Relaxed structures: I-4 Cu2ZnGeTe4(001) on Fm-3m GeTe(100)

2 cells of Cu2ZnGeTe4(001) on 4 of GeTe(100), with [110] along [011]; the film is strained by −0.8% and −0.8% in the plane and +1.0% along its normal. The learned potential PET-MAD placed the film on the substrate, for up to three pairs of terminations. DFT then relaxed up to 6 Å on each side of the interface, with the rest of the substrate held and the rest of the film rigid, and the same atoms of each slab alone.

The interface (16 Cu, 40 Ge, 64 Te and 8 Zn atoms), relaxed in r2SCAN+rVV10:
128
Lattice="8.4071 0 0 0 8.4071 0 0 0 60.48" pbc="T T F"
Te 0.001 4.084 7.577
Te 4.204 4.084 7.577
Te 0.001 8.287 7.577
Te 4.204 8.287 7.577
Ge 2.103 2.269 7.749
Ge 6.306 2.269 7.749
Ge 2.103 6.472 7.749
Ge 6.306 6.472 7.749
Ge 4.2 0.091 10.411
Ge 8.403 0.091 10.411
Ge 4.2 4.295 10.411
Ge 8.403 4.295 10.411
Te 2.103 2.001 10.531
Te 6.306 2.001 10.531
Te 2.103 6.205 10.531
Te 6.306 6.205 10.531
Te 0 0 13.554
Te 4.204 0 13.554
Ge 2.102 2.102 13.554
Ge 6.305 2.102 13.554
Te 0 4.204 13.554
Te 4.204 4.204 13.554
Ge 2.102 6.305 13.554
Ge 6.305 6.305 13.554
Ge 0 0 16.526
Ge 4.204 0 16.526
Te 2.102 2.102 16.526
Te 6.305 2.102 16.526
Ge 0 4.204 16.526
Ge 4.204 4.204 16.526
Te 2.102 6.305 16.526
Te 6.305 6.305 16.526
Te 0 0 19.498
Te 4.204 0 19.498
Ge 2.102 2.102 19.498
Ge 6.305 2.102 19.498
Te 0 4.204 19.498
Te 4.204 4.204 19.498
Ge 2.102 6.305 19.498
Ge 6.305 6.305 19.498
Ge 0 0 22.471
Ge 4.204 0 22.471
Te 2.102 2.102 22.471
Te 6.305 2.102 22.471
Ge 0 4.204 22.471
Ge 4.204 4.204 22.471
Te 2.102 6.305 22.471
Te 6.305 6.305 22.471
Ge 1.891 6.339 25.314
Te 4.191 0.022 25.447
Te 8.393 0.013 25.416
Te 8.389 4.229 25.419
Ge 6.137 2.129 25.519
Te 4.195 4.215 25.463
Ge 1.913 2.107 25.577
Ge 6.157 6.301 25.654
Ge 3.985 0.064 28.306
Te 2.077 6.333 28.339
Te 2.023 2.109 28.382
Te 6.22 2.119 28.396
Ge 3.964 4.095 28.355
Ge 8.134 4.189 28.524
Te 6.228 6.309 28.494
Ge 8.105 8.375 28.538
Ge 2.59 6.38 31.003
Te 3.957 0.202 31.375
Te 8.138 0.439 31.414
Te 3.922 4.112 31.443
Te 8.051 4.074 31.42
Cu 0.268 6.448 31.645
Cu 1.823 8.057 32.849
Zn 1.769 3.764 32.902
Cu 5.981 4.102 32.934
Zn 6.067 8.217 32.884
Te 6.04 2.004 34.427
Te 1.727 1.693 34.464
Te 1.857 6.02 34.454
Te 5.936 6.125 34.452
Ge 3.891 1.919 35.967
Cu 8.096 1.918 35.963
Cu 3.892 6.122 35.963
Ge 8.095 6.123 35.967
Te 8.142 3.974 37.488
Te 3.852 4.067 37.487
Te 3.938 8.177 37.488
Te 8.056 8.271 37.487
Cu 1.794 4.025 38.976
Zn 5.997 4.026 38.981
Zn 1.793 8.229 38.981
Cu 5.997 8.228 38.976
Te 5.95 1.875 40.469
Te 1.831 1.97 40.471
Te 1.747 6.079 40.469
Te 6.034 6.174 40.471
Cu 3.892 1.918 41.988
Ge 8.095 1.919 41.992
Ge 3.891 6.123 41.992
Cu 8.096 6.122 41.988
Te 3.938 3.974 43.513
Te 8.056 4.067 43.512
Te 8.142 8.177 43.513
Te 3.852 8.271 43.512
Zn 1.793 4.026 45.006
Cu 5.997 4.025 45.001
Cu 1.794 8.228 45.001
Zn 5.997 8.229 45.006
Te 1.747 1.875 46.494
Te 6.034 1.97 46.496
Te 5.95 6.079 46.494
Te 1.831 6.174 46.496
Ge 3.891 1.919 48.017
Cu 8.096 1.918 48.013
Cu 3.892 6.122 48.013
Ge 8.095 6.123 48.017
Te 3.752 4.055 49.478
Te 3.954 8.204 49.509
Te 8.088 3.97 49.587
Te 8.054 8.246 49.597
Zn 5.917 4.187 51.074
Zn 1.815 8.108 51.066
Cu 5.973 8.206 51.076
Cu 1.76 3.93 51.153
Cu 3.964 2.744 51.768
Te 6.216 1.901 52.602
Te 2.477 6.028 52.575
Te 5.312 6.247 52.59
Te 1.874 1.731 52.811
Ge 8.358 3.59 52.906

The strained slab of I-4 Cu2ZnGeTe4(001) alone (16 Cu, 8 Ge, 32 Te and 8 Zn atoms), relaxed in r2SCAN+rVV10:
64
Lattice="8.4071 0 0 0 8.4071 0 0 0 35.84" pbc="T T F"
Ge 5.081 5.977 7.058
Te 7.997 0.104 7.375
Te 3.88 3.745 7.453
Te 8.023 3.669 7.453
Te 3.709 8.114 7.614
Cu 7.357 6.094 7.905
Zn 5.934 0.101 8.936
Zn 1.692 4.029 8.914
Cu 5.971 4.189 8.976
Cu 1.475 8.109 8.979
Te 1.729 1.827 10.487
Te 6.045 2.147 10.547
Te 1.829 6.132 10.519
Te 5.938 6.25 10.538
Ge 3.882 1.929 12.032
Cu 8.087 1.928 12.028
Cu 3.883 6.132 12.028
Ge 8.085 6.133 12.032
Te 8.133 3.984 13.553
Te 3.843 4.078 13.552
Te 3.929 8.188 13.553
Te 8.047 8.281 13.552
Cu 1.784 4.035 15.041
Zn 5.987 4.036 15.047
Zn 1.784 8.24 15.047
Cu 5.988 8.239 15.041
Te 5.941 1.886 16.535
Te 1.821 1.981 16.536
Te 1.738 6.09 16.535
Te 6.025 6.184 16.536
Cu 3.883 1.928 18.053
Ge 8.085 1.929 18.057
Ge 3.882 6.133 18.057
Cu 8.087 6.132 18.053
Te 3.929 3.984 19.578
Te 8.047 4.078 19.577
Te 8.133 8.188 19.578
Te 3.843 8.281 19.577
Zn 1.784 4.036 21.072
Cu 5.988 4.035 21.066
Cu 1.784 8.239 21.066
Zn 5.987 8.24 21.072
Te 1.738 1.886 22.56
Te 6.025 1.981 22.561
Te 5.941 6.09 22.56
Te 1.821 6.184 22.561
Ge 3.882 1.929 24.082
Cu 8.087 1.928 24.078
Cu 3.883 6.132 24.078
Ge 8.085 6.133 24.082
Te 3.743 4.066 25.543
Te 3.945 8.215 25.574
Te 8.079 3.98 25.652
Te 8.044 8.256 25.662
Zn 5.907 4.198 27.139
Zn 1.806 8.118 27.132
Cu 5.963 8.217 27.141
Cu 1.75 3.941 27.218
Cu 3.955 2.755 27.833
Te 2.467 6.039 28.64
Te 6.207 1.912 28.667
Te 5.303 6.258 28.656
Te 1.865 1.741 28.876
Ge 8.349 3.6 28.971
